Relaxed structures from a DFT study of an adlayer of CN on Cu(111)

They can include metastable forms and reference structures, such as a clean host or a free molecule. Learned potentials proposed many of the starting structures, and made any amorphous part.

A slab (CCu64N), relaxed in rev-vdW-DF2 with the first 32 atoms held:
66
Lattice="10.2041 0 0 -5.102 8.837 0 0 0 22.5" pbc="T T F"
Cu 1.276 0.736 6
Cu 3.826 0.736 6
Cu 6.378 0.736 6
Cu 8.929 0.736 6
Cu 0 2.946 6
Cu 2.551 2.946 6
Cu 5.102 2.946 6
Cu 7.653 2.946 6
Cu -1.276 5.155 6
Cu 1.275 5.155 6
Cu 3.826 5.155 6
Cu 6.378 5.155 6
Cu -2.551 7.364 6
Cu 0 7.364 6
Cu 2.551 7.364 6
Cu 5.102 7.364 6
Cu 0 0 8.083
Cu 2.551 0 8.083
Cu 5.102 0 8.083
Cu 7.653 0 8.083
Cu -1.276 2.209 8.083
Cu 1.275 2.209 8.083
Cu 3.826 2.209 8.083
Cu 6.378 2.209 8.083
Cu -2.551 4.418 8.083
Cu 0 4.418 8.083
Cu 2.551 4.418 8.083
Cu 5.102 4.418 8.083
Cu -3.827 6.628 8.083
Cu -1.276 6.628 8.083
Cu 1.276 6.628 8.083
Cu 3.826 6.628 8.083
Cu -0.027 1.49 10.148
Cu 2.523 1.489 10.138
Cu 5.067 1.489 10.142
Cu 7.621 1.489 10.145
Cu 1.247 3.697 10.148
Cu 6.344 3.697 10.147
Cu -2.58 5.913 10.147
Cu -0.03 5.911 10.145
Cu 5.071 5.909 10.145
Cu -1.307 8.123 10.142
Cu -1.306 3.7 10.153
Cu 3.793 3.724 10.175
Cu 2.524 5.91 10.151
Cu -3.879 8.109 10.175
Cu 1.263 8.108 10.171
Cu 3.797 8.114 10.151
Cu 1.242 0.766 12.203
Cu 3.786 0.76 12.208
Cu 6.333 0.767 12.204
Cu 8.892 0.787 12.186
Cu -0.038 2.967 12.216
Cu 2.509 2.959 12.203
Cu 5.067 2.962 12.203
Cu 7.616 2.966 12.212
Cu -1.312 5.177 12.212
Cu 1.213 5.161 12.186
Cu 6.368 5.16 12.189
Cu -2.583 7.387 12.203
Cu -0.049 7.387 12.204
Cu 3.788 5.159 12.265
Cu 2.491 7.399 12.267
Cu 5.078 7.395 12.265
C 3.815 6.636 13.694
N 3.729 6.677 14.874

A slab (CCu64N), relaxed in rev-vdW-DF2 with the first 32 atoms held:
66
Lattice="10.2041 0 0 -5.102 8.837 0 0 0 22.5" pbc="T T F"
Cu 1.276 0.736 6
Cu 3.826 0.736 6
Cu 6.378 0.736 6
Cu 8.929 0.736 6
Cu 0 2.946 6
Cu 2.551 2.946 6
Cu 5.102 2.946 6
Cu 7.653 2.946 6
Cu -1.276 5.155 6
Cu 1.275 5.155 6
Cu 3.826 5.155 6
Cu 6.378 5.155 6
Cu -2.551 7.364 6
Cu 0 7.364 6
Cu 2.551 7.364 6
Cu 5.102 7.364 6
Cu 0 0 8.083
Cu 2.551 0 8.083
Cu 5.102 0 8.083
Cu 7.653 0 8.083
Cu -1.276 2.209 8.083
Cu 1.275 2.209 8.083
Cu 3.826 2.209 8.083
Cu 6.378 2.209 8.083
Cu -2.551 4.418 8.083
Cu 0 4.418 8.083
Cu 2.551 4.418 8.083
Cu 5.102 4.418 8.083
Cu -3.827 6.628 8.083
Cu -1.276 6.628 8.083
Cu 1.276 6.628 8.083
Cu 3.826 6.628 8.083
Cu 5.072 1.489 10.149
Cu -1.305 3.699 10.133
Cu 3.796 3.702 10.143
Cu 2.519 5.91 10.141
Cu 5.071 5.909 10.144
Cu -3.859 8.117 10.143
Cu -1.304 8.119 10.149
Cu 1.245 8.118 10.14
Cu 3.794 8.119 10.141
Cu -0.036 1.502 10.164
Cu 2.522 1.49 10.15
Cu 7.624 1.504 10.166
Cu 1.232 3.698 10.165
Cu 6.362 3.695 10.165
Cu -2.57 5.898 10.164
Cu -0.042 5.9 10.166
Cu 8.889 0.726 12.195
Cu 1.244 0.753 12.204
Cu 3.79 0.758 12.214
Cu 6.333 0.753 12.202
Cu 2.521 2.965 12.204
Cu 5.059 2.966 12.201
Cu 1.265 5.195 12.195
Cu 3.787 5.177 12.206
Cu 6.31 5.194 12.2
Cu -2.589 7.392 12.201
Cu -0.037 7.394 12.203
Cu 2.511 7.388 12.207
Cu 5.064 7.388 12.206
Cu -0.026 2.961 12.258
Cu 7.605 2.96 12.266
Cu -1.312 5.19 12.266
C -1.335 3.712 13.701
N -1.265 3.684 14.882

A slab (CCu64N), relaxed in rev-vdW-DF2 with the first 32 atoms held:
66
Lattice="10.2041 0 0 -5.102 8.837 0 0 0 22.5" pbc="T T F"
Cu 1.276 0.736 6
Cu 3.826 0.736 6
Cu 6.378 0.736 6
Cu 8.929 0.736 6
Cu 0 2.946 6
Cu 2.551 2.946 6
Cu 5.102 2.946 6
Cu 7.653 2.946 6
Cu -1.276 5.155 6
Cu 1.275 5.155 6
Cu 3.826 5.155 6
Cu 6.378 5.155 6
Cu -2.551 7.364 6
Cu 0 7.364 6
Cu 2.551 7.364 6
Cu 5.102 7.364 6
Cu 0 0 8.083
Cu 2.551 0 8.083
Cu 5.102 0 8.083
Cu 7.653 0 8.083
Cu -1.276 2.209 8.083
Cu 1.275 2.209 8.083
Cu 3.826 2.209 8.083
Cu 6.378 2.209 8.083
Cu -2.551 4.418 8.083
Cu 0 4.418 8.083
Cu 2.551 4.418 8.083
Cu 5.102 4.418 8.083
Cu -3.827 6.628 8.083
Cu -1.276 6.628 8.083
Cu 1.276 6.628 8.083
Cu 3.826 6.628 8.083
Cu -0.031 1.491 10.145
Cu 2.522 1.494 10.146
Cu 5.072 1.493 10.145
Cu 3.795 3.704 10.142
Cu -2.583 5.907 10.145
Cu -0.027 5.909 10.148
Cu 2.523 5.907 10.138
Cu 5.067 5.907 10.142
Cu -3.86 8.115 10.147
Cu 1.247 8.115 10.148
Cu 7.627 1.491 10.151
Cu -1.305 3.696 10.151
Cu 1.222 3.69 10.175
Cu 6.365 3.689 10.171
Cu -1.306 8.118 10.153
Cu 3.793 8.142 10.175
Cu 1.266 0.742 12.188
Cu 6.315 0.743 12.186
Cu 3.79 0.758 12.212
Cu 2.52 2.968 12.203
Cu 5.054 2.969 12.204
Cu -1.312 5.205 12.186
Cu 1.242 5.184 12.203
Cu 3.786 5.178 12.208
Cu 6.334 5.185 12.204
Cu -2.588 7.384 12.212
Cu -0.038 7.386 12.216
Cu 2.509 7.377 12.203
Cu 5.067 7.379 12.203
Cu 8.89 0.739 12.265
Cu -0.023 2.976 12.265
Cu 7.594 2.98 12.267
C 8.919 2.215 13.693
N 8.84 2.256 14.874

A slab (C4Cu64N4), relaxed in rev-vdW-DF2 with the first 32 atoms held:
72
Lattice="10.2041 0 0 -5.102 8.837 0 0 0 22.5" pbc="T T F"
Cu 1.276 0.736 6
Cu 3.826 0.736 6
Cu 6.378 0.736 6
Cu 8.929 0.736 6
Cu 0 2.946 6
Cu 2.551 2.946 6
Cu 5.102 2.946 6
Cu 7.653 2.946 6
Cu -1.276 5.155 6
Cu 1.275 5.155 6
Cu 3.826 5.155 6
Cu 6.378 5.155 6
Cu -2.551 7.364 6
Cu 0 7.364 6
Cu 2.551 7.364 6
Cu 5.102 7.364 6
Cu 0 0 8.083
Cu 2.551 0 8.083
Cu 5.102 0 8.083
Cu 7.653 0 8.083
Cu -1.276 2.209 8.083
Cu 1.275 2.209 8.083
Cu 3.826 2.209 8.083
Cu 6.378 2.209 8.083
Cu -2.551 4.418 8.083
Cu 0 4.418 8.083
Cu 2.551 4.418 8.083
Cu 5.102 4.418 8.083
Cu -3.827 6.628 8.083
Cu -1.276 6.628 8.083
Cu 1.276 6.628 8.083
Cu 3.826 6.628 8.083
Cu -0.029 1.489 10.128
Cu 2.524 1.493 10.138
Cu 5.073 1.49 10.128
Cu 7.626 1.492 10.139
Cu -1.307 3.695 10.137
Cu 3.796 3.695 10.139
Cu -2.58 5.909 10.128
Cu -0.027 5.911 10.139
Cu 2.522 5.907 10.128
Cu 5.075 5.912 10.138
Cu -3.857 8.114 10.139
Cu 1.244 8.114 10.137
Cu 1.239 3.703 10.222
Cu 6.341 3.703 10.223
Cu -1.312 8.122 10.222
Cu 3.79 8.121 10.222
Cu 1.241 0.755 12.147
Cu 6.343 0.757 12.146
Cu -1.31 5.176 12.146
Cu 3.792 5.174 12.146
Cu 3.789 0.752 12.259
Cu 8.891 0.752 12.261
Cu -0.032 2.97 12.259
Cu 2.499 2.974 12.256
Cu 5.07 2.97 12.26
Cu 7.602 2.977 12.255
Cu 1.238 5.17 12.261
Cu 6.34 5.17 12.259
Cu -2.583 7.389 12.261
Cu -0.052 7.395 12.255
Cu 2.519 7.389 12.259
Cu 5.05 7.393 12.256
C 3.808 2.211 13.675
C 8.917 2.226 13.675
C 1.265 6.644 13.675
C 6.359 6.628 13.676
N 3.716 2.289 14.853
N 8.798 2.266 14.852
N 1.143 6.683 14.852
N 6.267 6.71 14.853

A slab (C4Cu64N4), relaxed in rev-vdW-DF2 with the first 32 atoms held:
72
Lattice="10.2041 0 0 -5.102 8.837 0 0 0 22.5" pbc="T T F"
Cu 1.276 0.736 6
Cu 3.826 0.736 6
Cu 6.378 0.736 6
Cu 8.929 0.736 6
Cu 0 2.946 6
Cu 2.551 2.946 6
Cu 5.102 2.946 6
Cu 7.653 2.946 6
Cu -1.276 5.155 6
Cu 1.275 5.155 6
Cu 3.826 5.155 6
Cu 6.378 5.155 6
Cu -2.551 7.364 6
Cu 0 7.364 6
Cu 2.551 7.364 6
Cu 5.102 7.364 6
Cu 0 0 8.083
Cu 2.551 0 8.083
Cu 5.102 0 8.083
Cu 7.653 0 8.083
Cu -1.276 2.209 8.083
Cu 1.275 2.209 8.083
Cu 3.826 2.209 8.083
Cu 6.378 2.209 8.083
Cu -2.551 4.418 8.083
Cu 0 4.418 8.083
Cu 2.551 4.418 8.083
Cu 5.102 4.418 8.083
Cu -3.827 6.628 8.083
Cu -1.276 6.628 8.083
Cu 1.276 6.628 8.083
Cu 3.826 6.628 8.083
Cu -0.028 1.493 10.138
Cu 5.071 1.489 10.138
Cu 1.245 3.698 10.138
Cu 6.35 3.703 10.138
Cu -2.582 5.907 10.138
Cu 2.523 5.912 10.138
Cu -1.303 8.121 10.138
Cu 3.796 8.117 10.138
Cu 2.54 1.48 10.157
Cu 7.598 1.506 10.192
Cu -1.287 3.689 10.157
Cu 3.771 3.715 10.192
Cu -0.056 5.925 10.191
Cu 5.091 5.899 10.157
Cu -3.882 8.134 10.191
Cu 1.264 8.108 10.157
Cu 3.789 0.761 12.238
Cu 8.88 0.767 12.16
Cu -0.038 2.97 12.238
Cu 5.054 2.976 12.16
Cu 1.228 5.185 12.16
Cu 6.34 5.179 12.238
Cu -2.599 7.395 12.159
Cu 2.513 7.389 12.238
Cu 1.234 0.746 12.26
Cu 6.35 0.772 12.259
Cu 2.523 2.981 12.259
Cu 7.611 2.955 12.261
Cu -1.303 5.19 12.258
Cu 3.785 5.165 12.26
Cu -0.042 7.374 12.26
Cu 5.075 7.4 12.259
C 5.085 0.016 13.672
C 1.258 2.226 13.672
C 7.637 4.435 13.671
C 3.809 6.644 13.672
N 5.007 0.05 14.852
N 1.18 2.262 14.852
N 7.561 4.473 14.852
N 3.731 6.679 14.852

A slab (C4Cu64N4), relaxed in rev-vdW-DF2 with the first 32 atoms held:
72
Lattice="10.2041 0 0 -5.102 8.837 0 0 0 22.5" pbc="T T F"
Cu 1.276 0.736 6
Cu 3.826 0.736 6
Cu 6.378 0.736 6
Cu 8.929 0.736 6
Cu 0 2.946 6
Cu 2.551 2.946 6
Cu 5.102 2.946 6
Cu 7.653 2.946 6
Cu -1.276 5.155 6
Cu 1.275 5.155 6
Cu 3.826 5.155 6
Cu 6.378 5.155 6
Cu -2.551 7.364 6
Cu 0 7.364 6
Cu 2.551 7.364 6
Cu 5.102 7.364 6
Cu 0 0 8.083
Cu 2.551 0 8.083
Cu 5.102 0 8.083
Cu 7.653 0 8.083
Cu -1.276 2.209 8.083
Cu 1.275 2.209 8.083
Cu 3.826 2.209 8.083
Cu 6.378 2.209 8.083
Cu -2.551 4.418 8.083
Cu 0 4.418 8.083
Cu 2.551 4.418 8.083
Cu 5.102 4.418 8.083
Cu -3.827 6.628 8.083
Cu -1.276 6.628 8.083
Cu 1.276 6.628 8.083
Cu 3.826 6.628 8.083
Cu -0.024 1.486 10.149
Cu 1.253 3.69 10.148
Cu 6.349 3.698 10.128
Cu -2.582 5.92 10.15
Cu 2.53 5.909 10.142
Cu -1.306 8.121 10.123
Cu 3.8 8.116 10.145
Cu 2.528 1.484 10.166
Cu 5.06 1.479 10.151
Cu 7.625 1.513 10.165
Cu -1.293 3.693 10.152
Cu 3.778 3.718 10.201
Cu -0.056 5.913 10.18
Cu 5.096 5.895 10.152
Cu -3.865 8.113 10.201
Cu 1.253 8.101 10.174
Cu 1.211 0.708 12.216
Cu 3.818 0.766 12.24
Cu 6.356 0.777 12.189
Cu 8.867 0.764 12.186
Cu -0.063 2.993 12.199
Cu 5.07 2.954 12.167
Cu -1.305 5.178 12.248
Cu 1.233 5.194 12.155
Cu 6.343 5.167 12.234
Cu -2.577 7.385 12.234
Cu 7.598 2.949 12.257
Cu 2.566 3.004 12.291
Cu 3.802 5.176 12.257
Cu -0.028 7.392 12.254
Cu 2.491 7.406 12.264
Cu 5.064 7.379 12.253
C 1.425 2.332 13.677
C -2.554 4.443 13.671
C 3.816 6.636 13.677
C -1.34 8.114 13.675
N 0.505 1.743 14.163
N 7.574 4.419 14.852
N 3.695 6.683 14.854
N -1.303 8.195 14.855

A slab (C4Cu64N4), relaxed in rev-vdW-DF2 with the first 32 atoms held:
72
Lattice="10.2041 0 0 -5.102 8.837 0 0 0 22.5" pbc="T T F"
Cu 1.276 0.736 6
Cu 3.826 0.736 6
Cu 6.378 0.736 6
Cu 8.929 0.736 6
Cu 0 2.946 6
Cu 2.551 2.946 6
Cu 5.102 2.946 6
Cu 7.653 2.946 6
Cu -1.276 5.155 6
Cu 1.275 5.155 6
Cu 3.826 5.155 6
Cu 6.378 5.155 6
Cu -2.551 7.364 6
Cu 0 7.364 6
Cu 2.551 7.364 6
Cu 5.102 7.364 6
Cu 0 0 8.083
Cu 2.551 0 8.083
Cu 5.102 0 8.083
Cu 7.653 0 8.083
Cu -1.276 2.209 8.083
Cu 1.275 2.209 8.083
Cu 3.826 2.209 8.083
Cu 6.378 2.209 8.083
Cu -2.551 4.418 8.083
Cu 0 4.418 8.083
Cu 2.551 4.418 8.083
Cu 5.102 4.418 8.083
Cu -3.827 6.628 8.083
Cu -1.276 6.628 8.083
Cu 1.276 6.628 8.083
Cu 3.826 6.628 8.083
Cu -0.029 1.493 10.138
Cu 5.07 1.488 10.138
Cu 1.243 3.697 10.138
Cu 6.348 3.702 10.138
Cu -2.583 5.907 10.138
Cu 2.522 5.911 10.138
Cu -1.305 8.121 10.138
Cu 3.794 8.116 10.138
Cu 2.538 1.48 10.157
Cu 7.596 1.505 10.192
Cu -1.288 3.689 10.157
Cu 3.77 3.715 10.192
Cu -0.057 5.924 10.192
Cu 5.089 5.899 10.157
Cu -3.883 8.134 10.192
Cu 1.263 8.108 10.157
Cu 3.786 0.76 12.238
Cu 8.878 0.766 12.159
Cu -0.041 2.969 12.237
Cu 5.051 2.975 12.159
Cu 1.225 5.184 12.16
Cu 6.337 5.178 12.238
Cu -2.602 7.394 12.16
Cu 2.51 7.388 12.237
Cu 1.231 0.746 12.261
Cu 6.347 0.77 12.261
Cu 2.521 2.98 12.259
Cu 7.608 2.954 12.259
Cu -1.306 5.189 12.261
Cu 3.782 5.165 12.261
Cu -0.045 7.372 12.259
Cu 5.073 7.399 12.259
C 5.079 0.012 13.672
C 1.252 2.223 13.672
C 7.63 4.431 13.672
C 3.804 6.642 13.672
N 5.002 0.049 14.853
N 1.183 2.273 14.852
N 7.554 4.468 14.853
N 3.733 6.689 14.853

A slab (C5Cu64N5), relaxed in rev-vdW-DF2 with the first 32 atoms held:
74
Lattice="10.2041 0 0 -5.102 8.837 0 0 0 22.5" pbc="T T F"
Cu 1.276 0.736 6
Cu 3.826 0.736 6
Cu 6.378 0.736 6
Cu 8.929 0.736 6
Cu 0 2.946 6
Cu 2.551 2.946 6
Cu 5.102 2.946 6
Cu 7.653 2.946 6
Cu -1.276 5.155 6
Cu 1.275 5.155 6
Cu 3.826 5.155 6
Cu 6.378 5.155 6
Cu -2.551 7.364 6
Cu 0 7.364 6
Cu 2.551 7.364 6
Cu 5.102 7.364 6
Cu 0 0 8.083
Cu 2.551 0 8.083
Cu 5.102 0 8.083
Cu 7.653 0 8.083
Cu -1.276 2.209 8.083
Cu 1.275 2.209 8.083
Cu 3.826 2.209 8.083
Cu 6.378 2.209 8.083
Cu -2.551 4.418 8.083
Cu 0 4.418 8.083
Cu 2.551 4.418 8.083
Cu 5.102 4.418 8.083
Cu -3.827 6.628 8.083
Cu -1.276 6.628 8.083
Cu 1.276 6.628 8.083
Cu 3.826 6.628 8.083
Cu -0.022 1.48 10.139
Cu 2.537 1.487 10.142
Cu 7.612 1.472 10.145
Cu -1.305 3.675 10.141
Cu -2.57 5.906 10.132
Cu -0.018 5.915 10.129
Cu 2.546 5.905 10.119
Cu 5.073 1.503 10.16
Cu 1.258 3.68 10.16
Cu 3.811 3.713 10.204
Cu 6.372 3.706 10.213
Cu 5.11 5.891 10.165
Cu -3.876 8.113 10.158
Cu -1.284 8.13 10.174
Cu 1.234 8.099 10.248
Cu 3.786 8.129 10.158
Cu -1.259 5.079 12.119
Cu 1.268 5.179 12.136
Cu -2.645 7.459 12.144
Cu 1.198 0.739 12.19
Cu 8.876 0.71 12.226
Cu 3.813 0.781 12.223
Cu 7.615 2.926 12.239
Cu 0.033 2.996 12.198
Cu 5.052 7.382 12.23
Cu 6.31 0.677 12.257
Cu 2.545 3.023 12.257
Cu 5.086 3.068 12.256
Cu 3.804 5.197 12.265
Cu 6.418 5.212 12.315
Cu 2.486 7.361 12.254
Cu -0.07 7.332 12.381
C 2.421 1.73 13.664
C 9.052 1.978 13.66
C -1.369 6.577 13.658
C 3.801 6.666 13.677
C 5.828 1.727 13.775
N -2.421 6.013 13.833
N 2.225 0.767 14.333
N 5.468 2.641 14.44
N -0.891 2.892 14.374
N 3.771 6.755 14.857

A slab (C5Cu64N5), relaxed in rev-vdW-DF2 with the first 32 atoms held:
74
Lattice="10.2041 0 0 -5.102 8.837 0 0 0 22.5" pbc="T T F"
Cu 1.276 0.736 6
Cu 3.826 0.736 6
Cu 6.378 0.736 6
Cu 8.929 0.736 6
Cu 0 2.946 6
Cu 2.551 2.946 6
Cu 5.102 2.946 6
Cu 7.653 2.946 6
Cu -1.276 5.155 6
Cu 1.275 5.155 6
Cu 3.826 5.155 6
Cu 6.378 5.155 6
Cu -2.551 7.364 6
Cu 0 7.364 6
Cu 2.551 7.364 6
Cu 5.102 7.364 6
Cu 0 0 8.083
Cu 2.551 0 8.083
Cu 5.102 0 8.083
Cu 7.653 0 8.083
Cu -1.276 2.209 8.083
Cu 1.275 2.209 8.083
Cu 3.826 2.209 8.083
Cu 6.378 2.209 8.083
Cu -2.551 4.418 8.083
Cu 0 4.418 8.083
Cu 2.551 4.418 8.083
Cu 5.102 4.418 8.083
Cu -3.827 6.628 8.083
Cu -1.276 6.628 8.083
Cu 1.276 6.628 8.083
Cu 3.826 6.628 8.083
Cu -0.025 1.47 10.137
Cu 2.529 1.473 10.149
Cu -1.322 3.695 10.148
Cu 1.272 3.686 10.14
Cu -2.579 5.901 10.113
Cu -0.034 5.912 10.148
Cu 2.537 5.9 10.139
Cu -3.815 8.097 10.145
Cu 3.811 8.133 10.146
Cu 5.076 1.495 10.155
Cu 7.648 1.469 10.16
Cu 3.809 3.717 10.175
Cu 6.35 3.69 10.187
Cu 5.065 5.914 10.233
Cu 1.24 8.121 10.155
Cu -1.276 8.104 10.254
Cu -0.029 2.963 12.134
Cu 1.201 5.082 12.148
Cu 2.584 7.458 12.12
Cu 6.316 0.75 12.196
Cu 1.256 0.752 12.208
Cu 2.476 2.954 12.192
Cu 5.089 3.037 12.227
Cu 7.646 2.964 12.24
Cu -1.318 5.147 12.201
Cu 5.083 7.409 12.239
Cu 3.777 0.687 12.276
Cu 8.917 0.801 12.347
Cu 3.763 5.22 12.348
Cu 6.334 5.184 12.26
Cu -2.564 7.345 12.26
Cu -0.002 7.357 12.364
C 7.416 1.73 13.714
C 3.772 1.996 13.669
C -2.563 5.847 13.673
C 1.293 6.642 13.658
C -4.998 8.775 13.699
N 2.337 6.065 13.844
N 3.899 3.069 14.18
N 7.042 1.145 14.672
N 0.266 0.08 14.862
N -2.481 5.819 14.852

A slab (C5Cu64N5), relaxed in rev-vdW-DF2 with the first 32 atoms held:
74
Lattice="10.2041 0 0 -5.102 8.837 0 0 0 22.5" pbc="T T F"
Cu 1.276 0.736 6
Cu 3.826 0.736 6
Cu 6.378 0.736 6
Cu 8.929 0.736 6
Cu 0 2.946 6
Cu 2.551 2.946 6
Cu 5.102 2.946 6
Cu 7.653 2.946 6
Cu -1.276 5.155 6
Cu 1.275 5.155 6
Cu 3.826 5.155 6
Cu 6.378 5.155 6
Cu -2.551 7.364 6
Cu 0 7.364 6
Cu 2.551 7.364 6
Cu 5.102 7.364 6
Cu 0 0 8.083
Cu 2.551 0 8.083
Cu 5.102 0 8.083
Cu 7.653 0 8.083
Cu -1.276 2.209 8.083
Cu 1.275 2.209 8.083
Cu 3.826 2.209 8.083
Cu 6.378 2.209 8.083
Cu -2.551 4.418 8.083
Cu 0 4.418 8.083
Cu 2.551 4.418 8.083
Cu 5.102 4.418 8.083
Cu -3.827 6.628 8.083
Cu -1.276 6.628 8.083
Cu 1.276 6.628 8.083
Cu 3.826 6.628 8.083
Cu 5.082 1.488 10.143
Cu 7.65 1.487 10.128
Cu -2.566 5.909 10.12
Cu -0.023 5.906 10.123
Cu 2.545 5.915 10.144
Cu 5.078 5.909 10.137
Cu -0.028 1.484 10.171
Cu 2.525 1.488 10.158
Cu -1.288 3.706 10.202
Cu 1.255 3.683 10.165
Cu 3.796 3.713 10.166
Cu 6.355 3.68 10.159
Cu -3.851 8.101 10.214
Cu -1.302 8.14 10.16
Cu 1.244 8.104 10.186
Cu 3.807 8.135 10.189
Cu 1.244 5.197 12.142
Cu 6.367 5.17 12.142
Cu 1.264 0.696 12.217
Cu 3.809 0.709 12.244
Cu 6.337 0.749 12.194
Cu 2.484 3.012 12.221
Cu 5.111 3.021 12.197
Cu 7.617 2.99 12.249
Cu 3.81 5.171 12.237
Cu -2.583 7.355 12.243
Cu -0.026 7.375 12.239
Cu 2.465 7.397 12.234
Cu 8.886 0.79 12.287
Cu -0.028 3.039 12.272
Cu -1.311 5.169 12.259
Cu 5.099 7.363 12.278
C 7.459 1.507 13.663
C 3.852 1.995 13.662
C -1.301 6.653 13.668
C 3.936 6.795 13.704
C 0.395 1.92 13.757
N 3.852 3.098 14.122
N 0.777 0.987 14.386
N 2.968 6.576 14.36
N 7.393 1.564 14.842
N -1.292 6.677 14.851

A slab (C5Cu64N5), relaxed in rev-vdW-DF2 with the first 32 atoms held:
74
Lattice="10.2041 0 0 -5.102 8.837 0 0 0 22.5" pbc="T T F"
Cu 1.276 0.736 6
Cu 3.826 0.736 6
Cu 6.378 0.736 6
Cu 8.929 0.736 6
Cu 0 2.946 6
Cu 2.551 2.946 6
Cu 5.102 2.946 6
Cu 7.653 2.946 6
Cu -1.276 5.155 6
Cu 1.275 5.155 6
Cu 3.826 5.155 6
Cu 6.378 5.155 6
Cu -2.551 7.364 6
Cu 0 7.364 6
Cu 2.551 7.364 6
Cu 5.102 7.364 6
Cu 0 0 8.083
Cu 2.551 0 8.083
Cu 5.102 0 8.083
Cu 7.653 0 8.083
Cu -1.276 2.209 8.083
Cu 1.275 2.209 8.083
Cu 3.826 2.209 8.083
Cu 6.378 2.209 8.083
Cu -2.551 4.418 8.083
Cu 0 4.418 8.083
Cu 2.551 4.418 8.083
Cu 5.102 4.418 8.083
Cu -3.827 6.628 8.083
Cu -1.276 6.628 8.083
Cu 1.276 6.628 8.083
Cu 3.826 6.628 8.083
Cu -0.039 1.491 10.146
Cu 5.089 1.478 10.136
Cu -1.297 3.706 10.115
Cu 1.244 3.695 10.139
Cu 3.815 3.694 10.136
Cu 2.531 5.914 10.149
Cu 3.826 8.105 10.139
Cu 2.548 1.504 10.169
Cu 7.626 1.482 10.175
Cu 6.368 3.71 10.183
Cu -2.563 5.903 10.171
Cu -0.017 5.91 10.217
Cu 5.067 5.913 10.202
Cu -3.853 8.101 10.154
Cu -1.31 8.111 10.172
Cu 1.259 8.109 10.153
Cu 1.251 0.799 12.149
Cu 3.744 0.805 12.206
Cu 6.383 0.788 12.21
Cu 8.926 0.757 12.221
Cu 7.629 2.949 12.244
Cu -0.033 2.954 12.204
Cu 2.511 2.968 12.243
Cu 5.082 2.951 12.181
Cu 3.797 5.149 12.242
Cu 6.309 5.109 12.245
Cu -1.296 5.154 12.249
Cu 1.26 5.177 12.245
Cu -2.568 7.421 12.25
Cu 2.546 7.38 12.207
Cu -0.02 7.329 12.274
Cu 5.078 7.419 12.322
C -1.28 3.634 13.659
C 2.562 4.444 13.676
C -3.493 6.618 13.722
C 3.654 8.206 13.688
C -0.054 8.646 13.662
N 5.029 0.913 14.123
N 6.168 5.823 14.417
N -1.27 3.669 14.841
N 2.454 4.399 14.853
N 3.604 8.283 14.867

A slab (C6Cu64N6), relaxed in rev-vdW-DF2 with the first 32 atoms held:
76
Lattice="10.2041 0 0 -5.102 8.837 0 0 0 22.5" pbc="T T F"
Cu 1.276 0.736 6
Cu 3.826 0.736 6
Cu 6.378 0.736 6
Cu 8.929 0.736 6
Cu 0 2.946 6
Cu 2.551 2.946 6
Cu 5.102 2.946 6
Cu 7.653 2.946 6
Cu -1.276 5.155 6
Cu 1.275 5.155 6
Cu 3.826 5.155 6
Cu 6.378 5.155 6
Cu -2.551 7.364 6
Cu 0 7.364 6
Cu 2.551 7.364 6
Cu 5.102 7.364 6
Cu 0 0 8.083
Cu 2.551 0 8.083
Cu 5.102 0 8.083
Cu 7.653 0 8.083
Cu -1.276 2.209 8.083
Cu 1.275 2.209 8.083
Cu 3.826 2.209 8.083
Cu 6.378 2.209 8.083
Cu -2.551 4.418 8.083
Cu 0 4.418 8.083
Cu 2.551 4.418 8.083
Cu 5.102 4.418 8.083
Cu -3.827 6.628 8.083
Cu -1.276 6.628 8.083
Cu 1.276 6.628 8.083
Cu 3.826 6.628 8.083
Cu -1.307 3.695 10.148
Cu 1.27 3.686 10.121
Cu 3.811 3.7 10.118
Cu -3.834 8.113 10.127
Cu 1.235 8.104 10.142
Cu 3.816 8.108 10.12
Cu -0.037 1.491 10.187
Cu 2.533 1.485 10.185
Cu 5.091 1.491 10.198
Cu 7.618 1.495 10.154
Cu 6.348 3.709 10.157
Cu -2.552 5.915 10.22
Cu -0.042 5.903 10.159
Cu 2.516 5.912 10.186
Cu 5.087 5.901 10.178
Cu -1.313 8.127 10.164
Cu 1.234 0.776 12.231
Cu 8.905 0.76 12.214
Cu -0.008 2.943 12.225
Cu 7.605 2.892 12.209
Cu 2.522 2.973 12.217
Cu 5.072 2.994 12.245
Cu 1.256 5.181 12.199
Cu 3.785 5.198 12.231
Cu 6.326 5.24 12.242
Cu -0.056 7.308 12.202
Cu 2.526 7.367 12.229
Cu 5.062 7.388 12.195
Cu 6.328 0.725 12.256
Cu 3.79 0.822 12.253
Cu -1.318 5.128 12.322
Cu -2.583 7.42 12.311
C 7.704 0.021 13.638
C 3.74 3.721 13.645
C 7.221 3.973 13.73
C 0.158 4.396 13.658
C -4.014 8.178 13.657
C -0.65 8.25 13.747
N 4.12 0.343 14.406
N 6.889 4.905 14.386
N 7.662 0.004 14.82
N 3.732 3.806 14.824
N 0.152 4.361 14.839
N -4.096 8.215 14.835
